Relaxed surfaces of Y6Pt7Cu (R-3)

Miller indices refer to the conventional cell with roughly a = 13.2 Å, c = 5.6 Å. A slab's termination, or an adsorbate's site, needn't be the most stable one. Unless it was free, the lattice is the bulk crystal's, which may come from another functional.

A (11-20) slab (2 Cu, 14 Pt and 12 Y atoms), relaxed in r2SCAN with the first 11 atoms held:
28
Lattice="5.6727 0 0 1.8909 7.6248 0 0 0 27.6678" pbc="T T F"
Pt 5.399 1.339 11.277
Y 2.486 1.865 11.72
Pt 5.399 6.9 12.342
Y 2.486 6.254 12.576
Cu 0.945 3.812 13.415
Pt 3.782 3.812 13.415
Y 5.077 1.371 14.253
Pt 2.165 0.725 14.487
Y 5.077 5.76 15.109
Pt 2.165 6.286 15.552
Y 2.486 3.318 15.948
Y 3.171 5.092 7.823
Pt 5.939 4.647 8.099
Y 1.113 2.01 8.6
Pt 3.91 2.487 8.993
Y 6.176 7.197 9.352
Pt 3.414 7.051 9.895
Pt 2.174 4.415 10.31
Y 5.052 4.315 10.904
Pt 5.356 3.209 16.573
Pt 3.945 0.602 16.9
Y 1.135 0.587 17.296
Pt 3.91 5.389 17.82
Y 6.709 5.538 18.359
Pt 1.44 2.743 18.993
Y 4.19 2.656 19.105
Cu 4.712 7.527 19.416
Pt 5.535 0.27 19.691

A (11-20) slab (4 Cu, 28 Pt and 24 Y atoms), relaxed in r2SCAN with the first 20 atoms held:
56
Lattice="5.6727 0 0 -1.8909 15.2497 0 0 0 28.5066" pbc="T T F"
Pt 5.399 1.339 12.116
Pt 1.617 8.964 12.116
Y 2.486 1.865 12.558
Y 4.377 9.49 12.558
Pt -0.274 6.9 13.18
Pt 1.617 14.525 13.18
Y 2.486 6.254 13.415
Y -1.295 13.879 13.415
Cu 0.945 3.812 14.253
Pt 3.782 3.812 14.253
Pt 0 11.437 14.253
Cu 2.836 11.437 14.253
Y 5.077 1.371 15.092
Y 1.295 8.996 15.092
Pt 2.165 0.725 15.326
Pt 4.056 8.349 15.326
Y -0.595 5.76 15.948
Y 1.295 13.384 15.948
Pt 2.165 6.286 16.391
Pt -1.617 13.91 16.391
Pt 3.685 15.216 7.817
Cu 2.928 0.275 8.02
Y -0.572 12.922 8.543
Y 3.153 4.994 8.66
Pt 2.15 12.211 8.911
Pt 0.255 4.697 8.953
Y 0.943 1.964 9.363
Y 3.066 9.623 9.43
Pt 3.736 2.366 9.791
Pt 0.173 10.12 9.778
Y 0.49 7.226 10.19
Y 2.54 14.693 10.262
Pt 3.402 7.014 10.719
Pt -0.24 14.656 10.875
Pt 4.102 12.051 11.068
Pt 2.153 4.409 11.177
Y 5.024 4.296 11.713
Y 1.294 11.896 11.726
Y 2.487 3.353 16.781
Y -1.243 10.953 16.794
Pt 1.629 10.84 17.33
Pt -0.321 3.199 17.438
Pt 4.022 0.594 17.632
Pt 0.379 8.235 17.788
Y 1.242 0.556 18.245
Y 3.291 8.024 18.316
Pt 3.609 5.13 18.729
Pt 0.046 12.884 18.715
Y 0.715 5.627 19.077
Y 2.839 13.286 19.143
Pt 1.632 3.039 19.596
Pt 3.526 10.552 19.554
Y 0.629 10.256 19.847
Y 4.354 2.328 19.964
Cu 0.854 14.974 20.487
Pt 0.097 0.033 20.689

A (14-50) slab (5 Cu, 35 Pt and 30 Y atoms), relaxed in r2SCAN:
70
Lattice="5.6727 0 0 1.8909 20.1734 0 0 0 25.9567" pbc="T T F"
Cu 2.764 0.071 7.836
Pt 3.283 5.392 7.82
Y 4.401 11.622 7.879
Y 6.9 14.173 7.884
Pt 1.939 20.159 7.887
Y 2.944 8.372 7.971
Y 3.192 17.553 8
Y 4.466 2.507 8.064
Pt 1.634 3.21 8.172
Pt 5.701 8.845 8.179
Pt 5.944 16.83 8.162
Pt 1.64 11.268 8.3
Pt 4.022 14.496 8.303
Y 5.997 5.866 8.37
Y 6.215 19 10.048
Y 1.307 1.188 10.14
Pt 2.229 15.919 10.105
Pt 5.466 12.744 10.211
Cu 4.588 7.581 10.259
Pt 3.562 10.175 10.302
Pt 1.857 7.355 10.363
Y 3.167 4.751 10.512
Pt 5.901 3.881 10.551
Y 6.38 9.913 10.685
Y 5.09 15.688 10.713
Pt 3.485 18.467 10.745
Pt 4.053 1.711 10.836
Y 2.594 12.995 10.757
Pt 7.274 19.935 12.519
Pt 2.209 3.069 12.592
Y 6.177 5.972 12.606
Y 3.218 8.458 12.769
Y 2.421 16.943 12.867
Pt 5.316 17.697 12.925
Pt 2.248 11.122 13.031
Pt 3.782 14.41 12.978
Cu 6.618 14.41 12.978
Y 5.142 11.876 13.09
Y 2.455 0.188 13.188
Y 5.168 2.674 13.351
Pt 3.464 5.577 13.365
Pt 5.962 8.884 13.438
Pt 1.62 6.934 15.121
Pt 4.079 10.352 15.212
Y 2.473 13.131 15.244
Y 4.97 15.824 15.2
Y 6.856 18.906 15.272
Y 2.506 3.895 15.445
Pt 5.445 4.765 15.406
Pt 3.816 1.291 15.594
Cu 1.085 1.065 15.698
Pt 2.098 16.075 15.746
Pt 4.002 18.644 15.655
Y 4.366 7.458 15.817
Y 1.348 9.82 15.909
Pt 5.335 12.9 15.852
Y 5.348 2.78 17.587
Pt 3.542 14.324 17.653
Pt 5.924 17.551 17.657
Pt 4.039 5.436 17.785
Pt 1.62 11.989 17.795
Pt 7.535 19.974 17.778
Y 1.207 6.139 17.893
Y 2.729 0.274 17.986
Y 4.372 11.266 17.957
Pt 2.39 3.254 18.137
Cu 2.909 8.575 18.121
Pt 5.624 8.66 18.07
Y 6.336 14.646 18.072
Y 3.162 17.197 18.078

A (02-21) slab (6 Cu, 42 Pt and 36 Y atoms), relaxed in r2SCAN with the first 30 atoms held:
84
Lattice="8.5112 0 0 3.4701 16.6649 0 0 0 27.382" pbc="T T F"
Pt 4.256 5.233 11.677
Pt 5.991 13.565 11.677
Y 1.493 5.944 12.129
Y 3.228 14.276 12.129
Y 3.087 2.654 12.249
Y 4.822 10.987 12.249
Pt 1.251 0.162 12.704
Pt 2.986 8.494 12.704
Pt 8.824 3.004 12.815
Pt 10.559 11.336 12.815
Y 6.643 0.967 13.066
Y 8.378 9.3 13.066
Pt 7.19 6.714 13.258
Pt 8.925 15.046 13.258
Cu 5.516 3.683 13.691
Cu 7.251 12.016 13.691
Pt 3.842 0.653 14.124
Pt 5.577 8.985 14.124
Y 4.388 6.399 14.316
Y 6.123 14.732 14.316
Pt 2.208 4.363 14.567
Pt 3.943 12.695 14.567
Pt 9.78 7.205 14.678
Pt 11.515 15.537 14.678
Y 7.945 4.712 15.133
Y 9.68 13.045 15.133
Y 1.028 1.423 15.253
Y 2.763 9.755 15.253
Pt 6.776 2.134 15.705
Pt 8.511 10.466 15.705
Cu 6.102 16.119 8.224
Y 5.385 0.734 8.273
Y 7.042 9.074 8.342
Y 10.722 14.012 8.413
Y 8.946 5.69 8.519
Pt 6.931 3.336 8.63
Pt 8.603 11.704 8.613
Pt 8.051 14.588 8.74
Pt 6.277 6.243 8.879
Y 4.193 4.22 9.047
Y 5.882 12.624 9.025
Pt 2.937 1.698 9.307
Pt 4.648 9.978 9.444
Pt 4.454 15.043 9.715
Cu 2.98 6.809 9.872
Y 8.61 1.171 10.086
Pt 1.361 3.798 10.144
Y 10.278 9.628 10.118
Pt 3.076 12.149 10.149
Pt 8.275 7.604 10.484
Pt 9.94 15.901 10.468
Pt 5.475 2.021 10.716
Pt 7.237 10.424 10.752
Y 7.068 16.136 11.058
Y 7.019 4.489 11.203
Y 5.43 7.828 11.179
Y 8.767 12.883 11.182
Y 4 2.816 16.2
Y 7.337 7.871 16.203
Y 5.748 11.21 16.179
Y 9.169 16.228 16.324
Pt 5.53 5.275 16.63
Pt 7.291 13.678 16.666
Pt 4.492 8.095 16.898
Pt 6.297 16.462 16.914
Pt 1.18 3.55 17.233
Pt 2.894 11.901 17.238
Y 2.488 6.071 17.264
Y 4.157 14.528 17.296
Cu 9.787 8.89 17.51
Pt 8.313 0.656 17.667
Pt 8.119 5.721 17.938
Pt 9.83 14.001 18.075
Y 8.574 11.479 18.335
Y 6.884 3.075 18.357
Pt 6.49 9.456 18.503
Pt 4.716 1.111 18.642
Pt 4.164 3.995 18.769
Pt 5.835 12.363 18.752
Y 3.821 10.009 18.863
Y 2.044 1.687 18.969
Y 5.725 6.625 19.04
Y 7.382 14.965 19.109
Cu 10.134 16.245 19.158

A (10-10) slab (3 Cu, 21 Pt and 18 Y atoms), relaxed in r2SCAN with the first 16 atoms held:
42
Lattice="5.6727 0 0 0 13.2066 0 0 0 26.6555" pbc="T T F"
Y 5.077 1.695 11.381
Y 0.595 4.908 11.462
Pt 3.508 4.466 11.988
Y 3.186 7.442 11.957
Pt 0.274 7.676 12.603
Pt 2.165 9.996 12.713
Y 5.077 10.673 12.833
Cu 0.945 0 13.328
Pt 3.782 0 13.328
Y 2.486 2.534 13.822
Pt 5.399 3.211 13.943
Pt 1.617 5.53 14.052
Y 4.377 5.765 14.699
Pt 4.056 8.741 14.667
Y 1.295 8.298 15.193
Y 2.486 11.512 15.275
Y 4.201 11.44 7.893
Y 1.007 0.929 8.309
Pt 1.441 11.347 8.281
Pt 3.821 0.956 8.81
Y 3.212 4.041 9.041
Pt 0.289 3.544 9.053
Pt 1.915 6.525 9.579
Cu 4.763 6.576 9.559
Y 0.782 9.104 9.969
Pt 3.663 9.788 10.165
Pt 5.336 12.187 10.346
Pt 2.178 2.161 10.858
Y 2.468 12.348 10.914
Y 5.096 0.858 15.741
Pt 5.385 11.045 15.797
Pt 2.227 1.02 16.31
Pt 3.901 3.418 16.49
Y 1.109 4.102 16.687
Cu 2.8 6.631 17.097
Pt 5.649 6.681 17.076
Y 4.352 9.165 17.615
Pt 1.602 9.662 17.603
Pt 3.743 12.251 17.845
Y 0.884 12.277 18.347
Pt 0.45 1.86 18.374
Y 3.363 1.766 18.762

A (4-3-11) slab (8 Cu, 56 Pt and 48 Y atoms), relaxed in r2SCAN with the first 42 atoms held:
112
Lattice="12.146 0 0 1.1008 16.9867 0 0 0 26.3746" pbc="T T F"
Y 6.957 0.904 11.485
Pt 2.195 6.335 11.471
Y 7.507 9.397 11.485
Pt 2.745 14.828 11.471
Y 9.045 4.332 11.695
Y 9.596 12.826 11.695
Pt 4.416 2.24 11.803
Pt 4.966 10.733 11.803
Y 11.932 0.147 11.911
Y 12.482 8.64 11.911
Y 1.875 3.576 12.121
Pt 7.187 6.638 12.135
Y 2.425 12.069 12.121
Pt 7.737 15.131 12.135
Pt 11.642 5.569 12.52
Y 4.268 8.01 12.465
Pt 12.193 14.062 12.52
Y 4.818 16.503 12.465
Pt 9.511 1.495 12.588
Pt 10.061 9.988 12.588
Cu 6.623 3.359 13.187
Cu 7.174 11.853 13.187
Pt 3.736 5.224 13.786
Pt 4.286 13.717 13.786
Pt 1.604 1.15 13.855
Y 9.529 7.203 13.909
Pt 2.155 9.643 13.855
Y 10.08 15.696 13.909
Pt 6.06 0.081 14.239
Pt 6.611 8.574 14.239
Y 11.372 3.143 14.254
Y 11.923 11.637 14.254
Y 1.315 6.572 14.464
Y 1.865 15.065 14.464
Pt 8.831 4.479 14.572
Pt 9.382 12.973 14.572
Y 4.202 2.387 14.68
Y 4.752 10.88 14.68
Pt 11.052 0.384 14.904
Y 6.29 5.815 14.889
Pt 11.602 8.878 14.904
Y 6.841 14.309 14.889
Cu 10.959 16.099 8.312
Pt 5.245 4.957 8.438
Pt 5.724 13.497 8.436
Y 0.612 2.715 8.508
Y 1.166 11.209 8.481
Pt 7.63 9.177 8.638
Pt 7.239 0.529 8.651
Y 3.234 7.018 8.815
Y 3.724 15.585 8.838
Y 4.785 2.167 8.886
Pt 10.048 4.16 8.851
Y 5.258 10.729 8.895
Pt 10.605 12.512 8.852
Y 8.363 14.693 9.024
Pt 0.115 0.056 9.123
Y 7.839 6.317 9.062
Pt 0.886 8.586 9.208
Pt 2.648 4.241 9.415
Y 10.251 9.715 9.41
Pt 3.147 12.812 9.399
Y 9.64 1.491 9.544
Pt 7.348 3.403 9.586
Pt 7.91 11.841 9.599
Y 12 5.905 9.73
Y 12.566 14.271 9.768
Pt 5.553 7.868 9.911
Pt 6.111 16.353 9.889
Cu 2.374 1.193 10.271
Cu 3.008 9.662 10.296
Pt 9.788 7.341 11.027
Pt 10.339 15.819 10.968
Pt 11.519 2.993 11.097
Y 5.158 4.941 11.145
Pt 12.035 11.423 11.073
Y 5.714 13.437 11.142
Y 8.083 1.775 15.232
Y 8.639 10.271 15.229
Pt 1.762 3.789 15.302
Pt 4.009 7.871 15.348
Pt 2.278 12.219 15.277
Pt 4.559 16.38 15.406
Cu 10.789 5.55 16.078
Cu 11.424 14.019 16.103
Pt 8.245 7.345 16.463
Pt 8.787 15.846 16.485
Y 1.231 0.942 16.607
Y 1.798 9.307 16.645
Pt 5.887 3.372 16.776
Pt 6.449 11.809 16.789
Y 4.157 13.722 16.831
Pt 10.65 2.401 16.975
Y 3.546 5.498 16.965
Pt 11.149 10.972 16.96
Pt 0.765 6.626 17.166
Y 5.958 8.895 17.312
Pt 1.536 15.156 17.252
Y 5.434 0.52 17.351
Pt 3.193 2.7 17.523
Y 8.539 4.483 17.479
Pt 3.749 11.053 17.524
Y 9.012 13.045 17.489
Y 11.174 16.614 17.537
Y 10.563 8.195 17.56
Pt 6.167 6.036 17.737
Pt 6.558 14.684 17.723
Pt 8.074 1.716 17.939
Y 0.486 4.003 17.893
Pt 8.552 10.255 17.936
Y 1.04 12.497 17.867
Cu 3.939 16.1 18.062

A (3-2-12) slab (5 Cu, 35 Pt and 30 Y atoms), relaxed in r2SCAN:
70
Lattice="8.5112 0 0 2.5205 14.1506 0 0 0 25.6686" pbc="T T F"
Cu 6.558 5.48 7.171
Y 5.675 0.572 7.875
Pt 2.828 2.096 7.946
Y 2.342 11.195 7.893
Y 8.518 3.029 7.98
Pt 5.351 3.445 7.963
Y 3.104 5.318 8.134
Y 7.705 8.772 8.082
Pt 8.793 5.939 8.185
Pt 2.009 8.131 8.21
Pt 8.426 0.103 8.257
Pt 5.418 10.63 8.327
Pt 7.979 11.895 8.449
Y 5.101 13.419 8.722
Y 6.634 5.216 9.971
Y 4.151 8.657 10.025
Cu 1.138 1.474 10.141
Pt 6.77 1.991 10.089
Pt 9.512 10.04 10.082
Pt 1.277 4.215 10.3
Y 3.852 2.68 10.374
Pt 3.665 11.513 10.423
Y 9.85 13.264 10.619
Pt 7.1 13.989 10.616
Pt 6.969 8.102 10.657
Pt 3.842 5.799 10.802
Y 9.649 7.111 10.817
Y 6.849 10.964 10.878
Pt 5.601 3.955 12.313
Y 8.297 2.528 12.424
Y 4.818 13.183 12.496
Pt 8.127 5.346 12.613
Pt 4.664 10.023 12.707
Y 1.921 10.674 12.714
Pt 2.521 1.825 12.834
Cu 8.036 8.9 12.834
Y 5.641 7.127 12.954
Pt 2.897 7.778 12.961
Pt 7.946 12.454 13.055
Y 5.255 1.122 13.245
Y 2.744 4.618 13.172
Pt 10.472 13.845 13.356
Y 9.223 6.836 14.791
Y 6.424 10.689 14.852
Pt 3.719 12.002 14.867
Y 6.223 4.537 15.049
Pt 9.104 9.699 15.011
Pt 8.973 3.812 15.053
Pt 3.897 6.288 15.246
Y 1.189 0.97 15.294
Pt 6.284 13.586 15.369
Cu 3.903 2.176 15.528
Pt 6.782 1.659 15.58
Pt 6.561 7.761 15.586
Y 3.411 9.143 15.644
Y 9.438 12.585 15.697
Y 2.461 4.382 16.946
Pt 8.094 5.906 17.22
Pt 2.144 7.171 17.341
Pt 5.126 3.547 17.412
Pt 5.553 9.67 17.459
Pt 7.28 11.861 17.483
Y 4.458 12.483 17.535
Y 8.368 9.029 17.587
Pt 8.202 0.205 17.705
Y 5.034 0.621 17.689
Pt 2.213 1.554 17.723
Y 7.878 3.078 17.793
Y 5.219 6.606 17.775
Cu 9.515 12.321 18.497

A (41-50) slab (5 Cu, 35 Pt and 30 Y atoms), relaxed in r2SCAN with the first 24 atoms held:
70
Lattice="5.6727 0 0 -1.8909 20.1734 0 0 0 27.7042" pbc="T T F"
Pt 0.274 8.33 11.828
Pt 4.056 0.47 12.096
Y 3.186 7.796 12.26
Y -1.295 15.363 12.321
Pt 0.274 2.727 12.642
Pt 1.617 16.005 12.567
Y 3.186 3.369 12.888
Y 4.377 10.936 12.948
Pt 3.508 18.262 13.113
Pt 1.617 10.402 13.381
Y 0.595 18.37 13.792
Pt 1.891 5.764 13.852
Cu 4.727 5.764 13.852
Y 1.295 13.331 13.912
Pt 2.165 1.126 14.323
Pt 4.056 13.439 14.591
Y 5.077 0.591 14.756
Y 0.595 8.159 14.816
Pt 3.508 8.8 15.063
Pt 0.274 15.696 15.137
Y 0.595 3.731 15.444
Y 3.186 16.338 15.384
Pt -0.274 11.058 15.609
Pt 3.508 3.197 15.877
Pt 2.266 17.097 7.989
Y -0.405 17.984 8.15
Y 2.362 4.92 8.179
Pt -0.41 5.089 8.523
Pt 1.52 12.62 8.625
Y 4.33 12.863 8.667
Pt 0.173 0.17 8.891
Cu 2.826 0.498 8.993
Y 4.655 7.773 9.103
Pt 4.158 15.607 9.397
Pt 1.822 7.401 9.573
Y 4.752 2.567 9.807
Y 1.302 15.112 9.783
Pt 1.942 2.873 10.104
Pt 4.265 10.398 10.195
Y 1.454 10.383 10.257
Y 2.483 18.364 10.395
Pt 3.442 5.325 10.737
Pt -0.252 17.632 10.964
Cu 2.823 12.829 11.149
Pt 0.01 12.865 11.24
Y 0.576 5.394 11.318
Y 1.291 0.319 11.448
Y 2.491 11.209 16.257
Y 3.205 6.134 16.386
Pt 1.881 18.836 16.464
Cu -0.932 18.872 16.555
Pt 2.143 14.07 16.741
Pt 0.34 6.203 16.967
Y -0.592 13.338 17.31
Y 2.328 1.145 17.447
Pt 5.189 1.129 17.51
Pt 1.84 8.655 17.6
Y 4.702 8.961 17.897
Y 0.589 16.589 17.921
Pt 1.96 4.126 18.131
Pt 3.405 16.094 18.307
Y 4.799 3.754 18.601
Cu 0.955 11.03 18.711
Pt 3.609 11.357 18.814
Y 3.234 18.838 19.037
Pt 0.371 19.081 19.08
Pt 4.192 6.438 19.181
Y 1.42 6.607 19.525
Y 2.296 13.717 19.555
Pt -0.375 14.604 19.715

A (3-1-21) slab (6 Cu, 42 Pt and 36 Y atoms), relaxed in r2SCAN with the first 30 atoms held:
84
Lattice="10.7399 0 0 2.75 15.4691 0 0 0 25.6149" pbc="T T F"
Cu 3.372 6.686 11.088
Cu 4.747 14.421 11.088
Pt 8.701 5.256 11.372
Pt 10.076 12.991 11.372
Pt 4.612 1.233 11.454
Pt 5.987 8.967 11.454
Y 6.633 3.177 11.976
Y 8.008 10.911 11.976
Y 11.294 7.076 12.059
Y 12.669 14.811 12.059
Y 3.075 3.955 12.31
Y 4.45 11.69 12.31
Pt 0.702 1.918 12.391
Pt 2.077 9.652 12.391
Pt 5.37 5.638 12.807
Pt 6.745 13.372 12.807
Pt 8.663 1.623 13.224
Pt 10.038 9.357 13.224
Y 7.665 7.32 13.304
Y 9.04 15.054 13.304
Y 2.732 0.364 13.639
Y 10.186 4.199 13.556
Y 4.107 8.098 13.639
Y 11.561 11.933 13.556
Pt 4.753 2.308 14.161
Pt 2.039 6.019 14.243
Pt 6.128 10.042 14.161
Pt 3.414 13.753 14.243
Cu 7.367 4.589 14.527
Cu 8.742 12.324 14.527
Cu 0.998 0.96 7.501
Pt 3.419 0.011 8.064
Pt 0.645 3.405 8.1
Pt 4.978 7.684 8.074
Pt 12.715 11.253 8.088
Y 4.135 13.001 8.517
Y 5.743 1.624 8.643
Y 2.707 5.252 8.606
Y 7.179 9.357 8.682
Y 9.862 5.856 8.897
Y 11.252 13.629 8.903
Pt 7.385 3.935 9.219
Pt 8.757 11.694 9.224
Pt 1.466 7.552 9.527
Pt 2.862 15.208 9.468
Y 3.643 9.481 9.708
Y 2.288 1.779 9.841
Pt 4.618 3.818 9.938
Pt 5.972 11.53 9.931
Y 9.496 2.302 10.07
Y 6.18 6.363 10.128
Y 7.519 14.102 10.091
Y 10.881 10.113 10.155
Pt 7.308 0.331 10.593
Pt 8.731 8.059 10.612
Pt 11.477 4.41 10.76
Pt 12.906 12.197 10.756
Pt 9.949 6.812 14.858
Pt 11.378 14.599 14.855
Pt 2.057 3.209 15.022
Pt 3.383 10.95 15.003
Y 10.609 1.238 15.545
Y 4.596 4.908 15.524
Y 11.974 8.897 15.46
Y 5.935 12.646 15.486
Pt 6.143 7.48 15.683
Pt 7.497 15.192 15.677
Y 7.077 1.761 15.774
Y 8.472 9.528 15.907
Pt 9.253 3.802 16.147
Pt 10.649 11.458 16.088
Pt 3.358 7.316 16.391
Pt 4.73 15.074 16.396
Y 11.603 5.381 16.712
Y 12.993 13.153 16.718
Y 4.936 9.653 16.933
Y 3.622 1.916 16.972
Y 9.408 13.757 17.009
Y 7.98 6.009 17.098
Pt 8.72 0.136 17.514
Pt 10.14 7.757 17.527
Pt 7.137 11.325 17.541
Pt 5.946 3.529 17.551
Cu 8.366 2.58 18.114

A (01-12) slab (4 Cu, 28 Pt and 24 Y atoms), relaxed in r2SCAN with the first 23 atoms held:
56
Lattice="7.8558 0 0 0 13.2066 0 0 0 25.7235" pbc="T T F"
Y 1.187 7.442 10.723
Pt 3.038 9.814 10.85
Y 7.064 2.534 10.953
Y 4.037 4.07 11.429
Pt 0.208 9.996 11.532
Pt 6.632 5.53 11.741
Y 2.058 12.368 11.66
Y 5.447 8.298 11.779
Pt 2.011 2.138 11.979
Cu 7.173 0 12.568
Pt 3.245 6.603 12.568
Pt 4.479 11.069 13.156
Y 1.044 4.908 13.356
Pt 7.715 7.676 13.394
Y 4.433 0.839 13.476
Pt 6.283 3.211 13.603
Y 2.454 9.137 13.706
Y 7.282 10.673 14.182
Pt 3.453 3.393 14.285
Y 5.303 5.765 14.413
Y 0.836 1.695 14.532
Pt 2.021 12.134 14.494
Pt 5.256 8.741 14.732
Pt 5.875 11.107 7.888
Pt 1.279 7.774 7.996
Y 5.828 0.749 8.059
Y 2.487 5.177 8.072
Pt 7.658 3.186 8.239
Y 3.955 8.982 8.37
Pt 4.736 3.37 8.745
Y 0.795 10.755 8.714
Y 6.555 5.729 8.91
Pt 3.367 12.116 8.901
Y 2.127 1.677 9.045
Pt 6.692 8.653 9.195
Pt 7.774 13.193 10.013
Cu 3.982 6.577 10.053
Pt 1.223 4.527 10.398
Pt 4.442 1.09 10.585
Y 5.577 11.499 10.599
Pt 6.571 0.01 15.149
Cu 2.703 6.635 15.162
Pt 7.51 4.555 15.941
Y 4.335 11.519 15.999
Pt 3.076 1.077 16.222
Y 7.767 7.52 16.255
Y 5.55 2.547 16.419
Pt 1.952 9.706 16.468
Y 2.257 4 16.84
Pt 6.682 10.24 16.961
Pt 4.921 5.452 17.069
Y 1.007 12.296 17.145
Pt 0.291 1.783 17.268
Y 4.357 8.297 17.293
Pt 2.211 6.696 17.597
Cu 6.244 13.017 17.653
